Relaxed structures from a DFT study of the reaction Ru(chd)(CO)3* + O* → Ru(CO)3* + cyclo[CH(O)CH2CH2CHCHCH]* on Ru(0001) precovered with 5.0 O per nm²

They can include metastable forms and reference structures, such as a clean host or a free molecule. Learned potentials proposed many of the starting structures, and made any amorphous part.

A slab (O8Ru100), relaxed in rev-vdW-DF2 with the first 50 atoms held:
108
Lattice="13.5531 0 0 -6.7765 11.7373 0 0 0 25" pbc="T T F"
Ru 0 1.565 6
Ru 2.711 1.565 6
Ru 5.421 1.565 6
Ru 8.132 1.565 6
Ru 10.842 1.565 6
Ru -1.355 3.912 6
Ru 1.355 3.912 6
Ru 4.066 3.912 6
Ru 6.777 3.912 6
Ru 9.487 3.912 6
Ru -2.711 6.26 6
Ru 0 6.26 6
Ru 2.711 6.26 6
Ru 5.421 6.26 6
Ru 8.132 6.26 6
Ru -4.066 8.607 6
Ru -1.355 8.607 6
Ru 1.355 8.607 6
Ru 4.066 8.607 6
Ru 6.776 8.607 6
Ru -5.421 10.955 6
Ru -2.711 10.955 6
Ru 0 10.955 6
Ru 2.711 10.955 6
Ru 5.421 10.955 6
Ru 1.355 0.782 8.138
Ru 4.066 0.782 8.138
Ru 6.777 0.782 8.138
Ru 9.487 0.782 8.138
Ru 12.198 0.782 8.138
Ru 0 3.13 8.138
Ru 2.711 3.13 8.138
Ru 5.421 3.13 8.138
Ru 8.132 3.13 8.138
Ru 10.843 3.13 8.138
Ru -1.355 5.477 8.138
Ru 1.355 5.477 8.138
Ru 4.066 5.477 8.138
Ru 6.777 5.477 8.138
Ru 9.487 5.477 8.138
Ru -2.711 7.825 8.138
Ru 0 7.825 8.138
Ru 2.711 7.825 8.138
Ru 5.421 7.825 8.138
Ru 8.132 7.825 8.138
Ru -4.066 10.172 8.138
Ru -1.355 10.172 8.138
Ru 1.355 10.172 8.138
Ru 4.066 10.172 8.138
Ru 6.777 10.172 8.138
Ru 2.707 10.957 10.249
Ru 0.003 1.57 10.259
Ru 2.723 1.565 10.299
Ru 5.419 1.571 10.263
Ru 8.151 1.56 10.279
Ru 10.84 1.566 10.282
Ru -1.352 3.906 10.274
Ru 1.357 3.898 10.273
Ru 4.071 3.922 10.258
Ru 6.768 3.913 10.298
Ru 9.499 3.91 10.261
Ru -2.703 6.252 10.268
Ru -0.005 6.265 10.278
Ru 2.724 6.254 10.299
Ru 5.41 6.263 10.252
Ru 8.132 6.27 10.3
Ru -4.07 8.605 10.263
Ru -1.354 8.588 10.305
Ru 1.352 8.616 10.251
Ru 4.074 8.602 10.32
Ru 6.768 8.599 10.256
Ru -5.415 10.943 10.3
Ru 5.428 10.949 10.284
Ru -2.716 10.955 10.262
Ru 0.026 10.956 10.319
Ru 1.329 0.797 12.337
Ru 12.26 0.799 12.326
Ru 0.019 3.117 12.337
Ru 10.832 3.116 12.335
Ru 8.171 3.165 12.332
Ru 1.327 5.443 12.317
Ru 9.461 5.433 12.33
Ru -1.339 5.484 12.338
Ru 4.054 0.757 12.443
Ru 6.832 0.792 12.378
Ru 9.498 0.857 12.401
Ru 2.633 3.097 12.394
Ru 5.448 3.114 12.424
Ru 6.86 5.434 12.407
Ru 4.045 5.52 12.447
Ru -2.637 7.733 12.405
Ru -0.068 7.772 12.399
Ru 2.741 7.766 12.393
Ru 8.155 7.81 12.423
Ru -4.05 10.192 12.443
Ru -1.303 10.153 12.386
Ru 1.31 10.192 12.443
Ru 4.121 10.173 12.387
Ru 6.762 10.257 12.394
Ru 5.376 7.841 12.45
O 5.514 1.536 13.639
O 3.967 3.884 13.6
O 5.527 6.21 13.642
O -3.977 8.524 13.615
O 1.343 8.502 13.592
O 6.762 8.716 13.615
O 2.784 11.007 13.588
O -2.638 10.909 13.658
